Relaxed surfaces of BaCu2Sb2 (I4/mmm)

Miller indices refer to the conventional cell with roughly a = 4.6 Å, c = 32.2 Å. A slab's termination, or an adsorbate's site, needn't be the most stable one. Unless it was free, the lattice is the bulk crystal's, which may come from another functional.

A (118) slab (18 Ba, 36 Cu and 36 Sb atoms), relaxed in RPBE with the first 36 atoms held:
90
Lattice="13.4348 0 0 3.3587 21.4229 0 0 0 23.6485" pbc="T T F"
Sb 6.717 3.271 10.533
Sb 13.435 3.271 10.533
Sb 3.359 13.939 10.499
Sb 10.076 13.939 10.499
Ba 6.717 19.317 10.516
Ba 13.435 19.317 10.516
Cu 1.679 1.141 10.974
Cu 5.038 1.141 10.974
Cu 8.397 1.141 10.974
Cu 11.755 1.141 10.974
Ba 3.359 4.293 11.356
Ba 10.076 4.293 11.356
Cu 6.717 9.725 11.418
Cu 13.435 9.725 11.418
Sb 3.359 20.484 11.456
Sb 10.076 20.484 11.456
Sb 1.679 7.552 11.824
Sb 5.038 7.552 11.824
Sb 8.397 7.552 11.824
Sb 11.755 7.552 11.824
Cu 6.717 5.379 12.231
Cu 13.435 5.379 12.231
Sb 6.717 16.043 12.192
Sb 13.435 16.043 12.192
Ba 3.359 10.811 12.292
Ba 10.076 10.811 12.292
Cu 5.038 13.963 12.674
Cu 8.397 13.963 12.674
Cu 11.755 13.963 12.674
Cu 15.114 13.963 12.674
Sb 3.359 1.165 13.15
Sb 10.076 1.165 13.15
Sb 6.717 11.833 13.115
Sb 13.435 11.833 13.115
Ba 3.359 17.21 13.132
Ba 10.076 17.21 13.132
Sb 3.359 5.253 7.887
Sb 10.079 5.251 7.885
Ba 13.434 0.293 8.134
Ba 6.718 6.273 8.597
Ba 13.436 6.278 8.602
Sb 3.356 0.866 8.807
Sb 10.074 0.864 8.819
Cu 2.043 3.139 8.804
Cu 4.688 3.139 8.835
Cu 8.749 3.144 8.834
Cu 11.389 3.139 8.807
Sb 5.083 9.573 9.146
Sb 8.352 9.571 9.146
Sb 1.636 9.576 9.155
Sb 11.798 9.574 9.156
Cu 3.361 11.61 9.264
Cu 10.072 11.609 9.266
Cu 3.357 7.409 9.499
Cu 10.079 7.408 9.501
Sb 3.352 18.189 9.453
Sb 10.081 18.175 9.517
Ba 6.719 12.897 9.747
Ba 13.433 12.876 9.712
Cu 4.744 16.189 10.44
Cu 15.425 16.181 10.431
Cu 8.699 16.178 10.471
Cu 11.439 16.174 10.464
Cu 8.095 20.348 13.177
Cu 12.05 20.338 13.209
Cu 14.803 20.346 13.218
Cu 5.355 20.353 13.184
Ba 6.716 2.207 13.901
Ba 13.436 2.228 13.936
Cu 3.355 7.696 14.147
Cu 10.078 7.695 14.149
Sb 6.713 18.352 14.131
Sb 13.441 18.337 14.196
Cu 3.363 3.495 14.382
Cu 10.073 3.494 14.385
Sb 1.637 5.53 14.493
Sb 5.082 5.533 14.503
Sb 8.352 5.531 14.502
Sb 11.798 5.528 14.493
Cu 2.046 11.965 14.841
Cu 4.686 11.96 14.815
Cu 8.747 11.965 14.814
Cu 11.392 11.965 14.845
Sb 3.361 14.24 14.83
Sb 10.078 14.238 14.842
Ba 13.434 8.826 15.046
Ba 6.717 8.831 15.051
Ba 13.436 14.811 15.514
Sb 3.356 9.853 15.764
Sb 10.076 9.851 15.761

A (118) slab with H added as an adsorbate (18 Ba, 36 Cu, 1 H and 36 Sb atoms), relaxed in RPBE with the first 53 atoms held:
91
Lattice="13.4348 0 0 3.3587 21.4229 0 0 0 23.6485" pbc="T T F"
Sb 3.359 5.253 6.637
Sb 10.079 5.251 6.635
Ba 13.434 0.293 6.884
Ba 6.718 6.273 7.347
Ba 13.436 6.278 7.352
Sb 3.356 0.866 7.557
Sb 10.074 0.864 7.569
Cu 2.043 3.139 7.554
Cu 4.688 3.139 7.585
Cu 8.749 3.144 7.584
Cu 11.389 3.139 7.557
Sb 1.636 9.576 7.905
Sb 5.083 9.573 7.896
Sb 8.352 9.571 7.896
Sb 11.798 9.574 7.906
Cu 3.361 11.61 8.014
Cu 10.072 11.609 8.016
Cu 3.357 7.409 8.249
Sb 3.352 18.189 8.203
Cu 10.079 7.408 8.251
Sb 10.081 18.175 8.267
Ba 6.719 12.897 8.497
Ba 13.433 12.876 8.462
Sb 3.359 13.939 9.249
Sb 10.076 13.939 9.249
Cu 4.744 16.189 9.19
Cu 8.699 16.178 9.221
Cu 11.439 16.174 9.214
Cu 15.425 16.181 9.181
Sb 6.717 3.271 9.283
Sb 13.435 3.271 9.283
Ba 6.717 19.317 9.266
Ba 13.435 19.317 9.266
Cu 1.679 1.141 9.724
Cu 5.038 1.141 9.724
Cu 8.397 1.141 9.724
Cu 11.755 1.141 9.724
Ba 3.359 4.293 10.106
Ba 10.076 4.293 10.106
Cu 6.717 9.725 10.168
Cu 13.435 9.725 10.168
Sb 3.359 20.484 10.206
Sb 10.076 20.484 10.206
Sb 1.679 7.552 10.574
Sb 5.038 7.552 10.574
Sb 8.397 7.552 10.574
Sb 11.755 7.552 10.574
Sb 6.717 16.043 10.942
Sb 13.435 16.043 10.942
Cu 6.717 5.379 10.981
Cu 13.435 5.379 10.981
Ba 3.359 10.811 11.042
Ba 10.076 10.811 11.042
Cu 4.844 14.021 11.594
Cu 8.584 14.017 11.588
Cu 11.486 14.036 11.563
Cu 15.389 14.042 11.568
Sb 10.049 1.317 11.927
Sb 6.716 11.958 11.854
Sb 13.433 11.966 11.881
Cu 5.398 20.533 11.882
Cu 8.069 20.535 11.888
Cu 12.133 20.476 11.911
Sb 3.358 1.363 12.016
Ba 10.016 17.401 12.127
Ba 3.401 17.485 12.185
Cu 14.923 20.562 12.34
Ba 6.706 2.307 12.688
Ba 13.395 2.133 12.786
Sb 6.723 18.484 12.832
Cu 3.351 7.794 12.902
Cu 10.083 7.776 12.903
Sb 13.415 18.404 12.87
Cu 10.05 3.624 13.154
Cu 3.341 3.673 13.201
Sb 11.812 5.61 13.247
Sb 1.598 5.643 13.252
Sb 8.331 5.637 13.261
Sb 5.093 5.65 13.264
H 16.024 20.999 13.405
Cu 2.051 12.087 13.576
Cu 4.696 12.066 13.566
Cu 8.731 12.05 13.567
Cu 11.386 12.07 13.584
Ba 6.714 8.948 13.826
Ba 13.434 8.941 13.822
Sb 10.034 14.325 13.826
Sb 3.399 14.352 13.82
Ba 13.426 14.904 14.271
Sb 10.074 9.947 14.519
Sb 3.355 9.965 14.524

A (118) slab with H added as an adsorbate (18 Ba, 36 Cu, 1 H and 36 Sb atoms), relaxed in RPBE with the first 53 atoms held:
91
Lattice="13.4348 0 0 3.3587 21.4229 0 0 0 23.6485" pbc="T T F"
Sb 3.359 5.253 6.637
Sb 10.079 5.251 6.635
Ba 13.434 0.293 6.884
Ba 6.718 6.273 7.347
Ba 13.436 6.278 7.352
Sb 3.356 0.866 7.557
Sb 10.074 0.864 7.569
Cu 2.043 3.139 7.554
Cu 4.688 3.139 7.585
Cu 8.749 3.144 7.584
Cu 11.389 3.139 7.557
Sb 1.636 9.576 7.905
Sb 5.083 9.573 7.896
Sb 8.352 9.571 7.896
Sb 11.798 9.574 7.906
Cu 3.361 11.61 8.014
Cu 10.072 11.609 8.016
Cu 3.357 7.409 8.249
Sb 3.352 18.189 8.203
Cu 10.079 7.408 8.251
Sb 10.081 18.175 8.267
Ba 6.719 12.897 8.497
Ba 13.433 12.876 8.462
Sb 3.359 13.939 9.249
Sb 10.076 13.939 9.249
Cu 4.744 16.189 9.19
Cu 8.699 16.178 9.221
Cu 11.439 16.174 9.214
Cu 15.425 16.181 9.181
Sb 6.717 3.271 9.283
Sb 13.435 3.271 9.283
Ba 6.717 19.317 9.266
Ba 13.435 19.317 9.266
Cu 1.679 1.141 9.724
Cu 5.038 1.141 9.724
Cu 8.397 1.141 9.724
Cu 11.755 1.141 9.724
Ba 3.359 4.293 10.106
Ba 10.076 4.293 10.106
Cu 6.717 9.725 10.168
Cu 13.435 9.725 10.168
Sb 3.359 20.484 10.206
Sb 10.076 20.484 10.206
Sb 1.679 7.552 10.574
Sb 5.038 7.552 10.574
Sb 8.397 7.552 10.574
Sb 11.755 7.552 10.574
Sb 6.717 16.043 10.942
Sb 13.435 16.043 10.942
Cu 6.717 5.379 10.981
Cu 13.435 5.379 10.981
Ba 3.359 10.811 11.042
Ba 10.076 10.811 11.042
Cu 4.84 13.993 11.598
Cu 8.595 14.015 11.59
Cu 11.48 14.045 11.563
Cu 15.384 14.026 11.569
Sb 6.721 11.956 11.856
Sb 13.43 11.968 11.884
Cu 12.068 20.502 11.929
Cu 8.083 20.574 11.875
Sb 10.174 1.237 12.051
Sb 3.228 1.253 12.066
Ba 3.413 17.391 12.148
Ba 10.01 17.444 12.149
Cu 4.878 20.534 12.389
Cu 15.245 20.527 12.388
Ba 6.711 2.257 12.663
Ba 13.421 2.298 12.821
Sb 6.682 18.577 12.81
Cu 3.356 7.778 12.9
Cu 10.075 7.778 12.9
Sb 13.481 18.492 12.865
Cu 3.366 3.618 13.169
Cu 10.055 3.604 13.161
Sb 1.626 5.635 13.242
Sb 11.795 5.629 13.242
H 3.343 20.838 13.18
Sb 5.095 5.622 13.258
Sb 8.336 5.618 13.26
Cu 4.703 12.042 13.571
Cu 2.042 12.061 13.585
Cu 8.737 12.061 13.569
Cu 11.383 12.082 13.586
Ba 6.718 8.936 13.821
Ba 13.432 8.936 13.822
Sb 3.394 14.315 13.83
Sb 10.037 14.342 13.829
Ba 13.43 14.925 14.27
Sb 3.358 9.946 14.525
Sb 10.073 9.95 14.516

A (118) slab with H added as an adsorbate (18 Ba, 36 Cu, 1 H and 36 Sb atoms), relaxed in RPBE with the first 53 atoms held:
91
Lattice="13.4348 0 0 3.3587 21.4229 0 0 0 23.6485" pbc="T T F"
Sb 3.359 5.253 6.637
Sb 10.079 5.251 6.635
Ba 13.434 0.293 6.884
Ba 6.718 6.273 7.347
Ba 13.436 6.278 7.352
Sb 3.356 0.866 7.557
Sb 10.074 0.864 7.569
Cu 2.043 3.139 7.554
Cu 4.688 3.139 7.585
Cu 8.749 3.144 7.584
Cu 11.389 3.139 7.557
Sb 1.636 9.576 7.905
Sb 5.083 9.573 7.896
Sb 8.352 9.571 7.896
Sb 11.798 9.574 7.906
Cu 3.361 11.61 8.014
Cu 10.072 11.609 8.016
Cu 3.357 7.409 8.249
Sb 3.352 18.189 8.203
Cu 10.079 7.408 8.251
Sb 10.081 18.175 8.267
Ba 6.719 12.897 8.497
Ba 13.433 12.876 8.462
Sb 3.359 13.939 9.249
Sb 10.076 13.939 9.249
Cu 4.744 16.189 9.19
Cu 8.699 16.178 9.221
Cu 11.439 16.174 9.214
Cu 15.425 16.181 9.181
Sb 6.717 3.271 9.283
Sb 13.435 3.271 9.283
Ba 6.717 19.317 9.266
Ba 13.435 19.317 9.266
Cu 1.679 1.141 9.724
Cu 5.038 1.141 9.724
Cu 8.397 1.141 9.724
Cu 11.755 1.141 9.724
Ba 3.359 4.293 10.106
Ba 10.076 4.293 10.106
Cu 6.717 9.725 10.168
Cu 13.435 9.725 10.168
Sb 3.359 20.484 10.206
Sb 10.076 20.484 10.206
Sb 1.679 7.552 10.574
Sb 5.038 7.552 10.574
Sb 8.397 7.552 10.574
Sb 11.755 7.552 10.574
Sb 6.717 16.043 10.942
Sb 13.435 16.043 10.942
Cu 6.717 5.379 10.981
Cu 13.435 5.379 10.981
Ba 3.359 10.811 11.042
Ba 10.076 10.811 11.042
Cu 4.862 14.007 11.598
Cu 8.618 14.034 11.592
Cu 15.371 14.031 11.571
Cu 11.451 14.067 11.576
Sb 6.726 11.958 11.849
Sb 13.423 11.951 11.897
Cu 5.373 20.528 11.897
Cu 8.061 20.537 11.879
Cu 12.077 20.499 11.92
Cu 14.79 20.488 11.938
Sb 10.096 1.317 12.023
Sb 3.341 1.35 12.025
Ba 3.416 17.391 12.099
Ba 10.02 17.434 12.131
Ba 6.722 2.28 12.677
Ba 13.435 2.311 12.72
Sb 6.711 18.493 12.841
Cu 10.046 7.65 12.904
Cu 3.379 7.778 12.909
Sb 13.441 18.441 12.886
Cu 10.079 3.628 13.202
Cu 3.374 3.656 13.207
Sb 1.63 5.626 13.254
Sb 5.111 5.628 13.277
Sb 8.314 5.587 13.291
Sb 11.833 5.604 13.266
Cu 8.763 12.132 13.524
Cu 4.708 12.049 13.568
Cu 2.058 12.066 13.587
Cu 11.402 12.215 13.617
Ba 6.677 8.918 13.733
Ba 13.554 8.892 13.778
Sb 3.402 14.33 13.818
Sb 10.033 14.414 13.886
Ba 13.449 14.956 14.267
Sb 10.185 9.925 14.356
Sb 3.387 9.948 14.532
H 9.424 9.813 15.904

A (118) slab with OH added as an adsorbate (18 Ba, 36 Cu, 1 H, 1 O and 36 Sb atoms), relaxed in RPBE with the first 53 atoms held:
92
Lattice="13.4348 0 0 3.3587 21.4229 0 0 0 23.6485" pbc="T T F"
Sb 3.359 5.253 6.637
Sb 10.079 5.251 6.635
Ba 13.434 0.293 6.884
Ba 6.718 6.273 7.347
Ba 13.436 6.278 7.352
Sb 3.356 0.866 7.557
Sb 10.074 0.864 7.569
Cu 2.043 3.139 7.554
Cu 4.688 3.139 7.585
Cu 8.749 3.144 7.584
Cu 11.389 3.139 7.557
Sb 1.636 9.576 7.905
Sb 5.083 9.573 7.896
Sb 8.352 9.571 7.896
Sb 11.798 9.574 7.906
Cu 3.361 11.61 8.014
Cu 10.072 11.609 8.016
Cu 3.357 7.409 8.249
Sb 3.352 18.189 8.203
Cu 10.079 7.408 8.251
Sb 10.081 18.175 8.267
Ba 6.719 12.897 8.497
Ba 13.433 12.876 8.462
Sb 3.359 13.939 9.249
Sb 10.076 13.939 9.249
Cu 4.744 16.189 9.19
Cu 8.699 16.178 9.221
Cu 11.439 16.174 9.214
Cu 15.425 16.181 9.181
Sb 6.717 3.271 9.283
Sb 13.435 3.271 9.283
Ba 6.717 19.317 9.266
Ba 13.435 19.317 9.266
Cu 1.679 1.141 9.724
Cu 5.038 1.141 9.724
Cu 8.397 1.141 9.724
Cu 11.755 1.141 9.724
Ba 3.359 4.293 10.106
Ba 10.076 4.293 10.106
Cu 6.717 9.725 10.168
Cu 13.435 9.725 10.168
Sb 3.359 20.484 10.206
Sb 10.076 20.484 10.206
Sb 1.679 7.552 10.574
Sb 5.038 7.552 10.574
Sb 8.397 7.552 10.574
Sb 11.755 7.552 10.574
Sb 6.717 16.043 10.942
Sb 13.435 16.043 10.942
Cu 6.717 5.379 10.981
Cu 13.435 5.379 10.981
Ba 3.359 10.811 11.042
Ba 10.076 10.811 11.042
Cu 4.847 14.017 11.596
Cu 8.584 14.013 11.589
Cu 11.485 14.035 11.563
Cu 15.387 14.039 11.567
Sb 10.015 1.333 11.903
Sb 6.715 11.956 11.853
Sb 13.435 11.966 11.88
Cu 5.406 20.522 11.89
Cu 8.067 20.521 11.896
Cu 12.124 20.466 11.935
Sb 3.376 1.362 11.985
Ba 10.02 17.396 12.126
Ba 3.407 17.451 12.153
Cu 14.859 20.538 12.253
Ba 6.707 2.305 12.689
Sb 6.726 18.467 12.835
Ba 13.392 2.047 12.894
Cu 3.35 7.788 12.905
Cu 10.083 7.781 12.905
Sb 13.409 18.385 12.886
Cu 10.052 3.626 13.16
Cu 3.346 3.667 13.193
Sb 1.598 5.642 13.248
Sb 11.811 5.618 13.243
Sb 5.098 5.647 13.26
Sb 8.333 5.639 13.259
Cu 2.051 12.079 13.581
Cu 4.697 12.06 13.568
Cu 8.729 12.051 13.566
Cu 11.388 12.069 13.583
O 16.232 21.147 13.691
Ba 6.715 8.948 13.827
Ba 13.434 8.942 13.823
Sb 3.398 14.344 13.821
Sb 10.035 14.322 13.828
Ba 13.428 14.896 14.27
Sb 3.356 9.958 14.524
Sb 10.074 9.95 14.522
H 16.016 20.724 14.535

A (118) slab with OH added as an adsorbate (18 Ba, 36 Cu, 1 H, 1 O and 36 Sb atoms), relaxed in RPBE with the first 53 atoms held:
92
Lattice="13.4348 0 0 3.3587 21.4229 0 0 0 23.6485" pbc="T T F"
Sb 3.359 5.253 6.637
Sb 10.079 5.251 6.635
Ba 13.434 0.293 6.884
Ba 6.718 6.273 7.347
Ba 13.436 6.278 7.352
Sb 3.356 0.866 7.557
Sb 10.074 0.864 7.569
Cu 2.043 3.139 7.554
Cu 4.688 3.139 7.585
Cu 8.749 3.144 7.584
Cu 11.389 3.139 7.557
Sb 1.636 9.576 7.905
Sb 5.083 9.573 7.896
Sb 8.352 9.571 7.896
Sb 11.798 9.574 7.906
Cu 3.361 11.61 8.014
Cu 10.072 11.609 8.016
Cu 3.357 7.409 8.249
Sb 3.352 18.189 8.203
Cu 10.079 7.408 8.251
Sb 10.081 18.175 8.267
Ba 6.719 12.897 8.497
Ba 13.433 12.876 8.462
Sb 3.359 13.939 9.249
Sb 10.076 13.939 9.249
Cu 4.744 16.189 9.19
Cu 8.699 16.178 9.221
Cu 11.439 16.174 9.214
Cu 15.425 16.181 9.181
Sb 6.717 3.271 9.283
Sb 13.435 3.271 9.283
Ba 6.717 19.317 9.266
Ba 13.435 19.317 9.266
Cu 1.679 1.141 9.724
Cu 5.038 1.141 9.724
Cu 8.397 1.141 9.724
Cu 11.755 1.141 9.724
Ba 3.359 4.293 10.106
Ba 10.076 4.293 10.106
Cu 6.717 9.725 10.168
Cu 13.435 9.725 10.168
Sb 3.359 20.484 10.206
Sb 10.076 20.484 10.206
Sb 1.679 7.552 10.574
Sb 5.038 7.552 10.574
Sb 8.397 7.552 10.574
Sb 11.755 7.552 10.574
Sb 6.717 16.043 10.942
Sb 13.435 16.043 10.942
Cu 6.717 5.379 10.981
Cu 13.435 5.379 10.981
Ba 3.359 10.811 11.042
Ba 10.076 10.811 11.042
Cu 4.92 13.99 11.515
Cu 11.513 14.014 11.544
Cu 15.345 14.027 11.52
Cu 8.574 14.026 11.579
Sb 13.439 11.983 11.744
Sb 6.73 11.93 11.851
Cu 5.376 20.525 11.897
Cu 8.06 20.533 11.88
Cu 12.09 20.51 11.908
Cu 14.784 20.495 11.928
Sb 10.108 1.335 12.029
Sb 3.34 1.353 12.031
Ba 3.387 17.388 12.126
Ba 10.051 17.42 12.149
Ba 6.724 2.284 12.677
Ba 13.445 2.33 12.723
Sb 6.712 18.487 12.838
Cu 3.404 7.737 12.858
Cu 10.184 7.799 12.91
Sb 13.443 18.441 12.865
Cu 3.342 3.677 13.204
Cu 10.133 3.66 13.199
Sb 8.386 5.625 13.24
Sb 5.138 5.605 13.261
Sb 1.609 5.684 13.266
Sb 11.867 5.672 13.277
Cu 11.36 12.087 13.488
Cu 4.763 12.017 13.568
Cu 8.737 12.072 13.565
Sb 3.468 14.313 13.708
Ba 6.881 8.841 13.81
Sb 10.034 14.349 13.792
Ba 13.57 9.349 14.118
Cu 2.413 11.992 14.37
Ba 13.525 14.416 14.422
Sb 3.693 9.76 14.522
Sb 10.115 9.98 14.509
O 14.067 12.013 15.361
H 14.279 11.88 16.301

A (118) slab (18 Ba, 36 Cu and 36 Sb atoms), relaxed in RPBE with the first 53 atoms held:
90
Lattice="13.4348 0 0 3.3587 21.4229 0 0 0 23.6485" pbc="T T F"
Sb 3.359 5.253 6.637
Sb 10.079 5.251 6.635
Ba 13.434 0.293 6.884
Ba 6.718 6.273 7.347
Ba 13.436 6.278 7.352
Sb 3.356 0.866 7.557
Sb 10.074 0.864 7.569
Cu 2.043 3.139 7.554
Cu 4.688 3.139 7.585
Cu 8.749 3.144 7.584
Cu 11.389 3.139 7.557
Sb 1.636 9.576 7.905
Sb 5.083 9.573 7.896
Sb 8.352 9.571 7.896
Sb 11.798 9.574 7.906
Cu 3.361 11.61 8.014
Cu 10.072 11.609 8.016
Cu 3.357 7.409 8.249
Sb 3.352 18.189 8.203
Cu 10.079 7.408 8.251
Sb 10.081 18.175 8.267
Ba 6.719 12.897 8.497
Ba 13.433 12.876 8.462
Sb 3.359 13.939 9.249
Sb 10.076 13.939 9.249
Cu 4.744 16.189 9.19
Cu 8.699 16.178 9.221
Cu 11.439 16.174 9.214
Cu 15.425 16.181 9.181
Sb 6.717 3.271 9.283
Sb 13.435 3.271 9.283
Ba 6.717 19.317 9.266
Ba 13.435 19.317 9.266
Cu 1.679 1.141 9.724
Cu 5.038 1.141 9.724
Cu 8.397 1.141 9.724
Cu 11.755 1.141 9.724
Ba 3.359 4.293 10.106
Ba 10.076 4.293 10.106
Cu 6.717 9.725 10.168
Cu 13.435 9.725 10.168
Sb 3.359 20.484 10.206
Sb 10.076 20.484 10.206
Sb 1.679 7.552 10.574
Sb 5.038 7.552 10.574
Sb 8.397 7.552 10.574
Sb 11.755 7.552 10.574
Sb 6.717 16.043 10.942
Sb 13.435 16.043 10.942
Cu 6.717 5.379 10.981
Cu 13.435 5.379 10.981
Ba 3.359 10.811 11.042
Ba 10.076 10.811 11.042
Cu 4.854 14.008 11.599
Cu 8.587 14.018 11.591
Cu 11.486 14.043 11.561
Cu 15.378 14.034 11.566
Sb 6.718 11.959 11.852
Sb 13.436 11.969 11.877
Cu 5.374 20.534 11.896
Cu 8.062 20.541 11.879
Cu 12.077 20.5 11.921
Cu 14.786 20.491 11.943
Sb 10.096 1.325 12.034
Sb 3.341 1.356 12.035
Ba 3.414 17.399 12.106
Ba 10.02 17.422 12.133
Ba 6.72 2.291 12.681
Ba 13.434 2.32 12.725
Sb 6.712 18.497 12.839
Cu 3.359 7.794 12.902
Cu 10.077 7.794 12.903
Sb 13.439 18.439 12.889
Cu 3.363 3.678 13.205
Cu 10.072 3.655 13.2
Sb 1.608 5.649 13.256
Sb 5.114 5.649 13.266
Sb 8.333 5.642 13.265
Sb 11.817 5.641 13.256
Cu 2.05 12.076 13.582
Cu 4.699 12.053 13.569
Cu 8.734 12.063 13.564
Cu 11.388 12.084 13.579
Ba 6.718 8.951 13.828
Ba 13.434 8.951 13.821
Sb 3.398 14.336 13.82
Sb 10.038 14.339 13.828
Ba 13.435 14.906 14.265
Sb 3.357 9.955 14.524
Sb 10.076 9.962 14.52
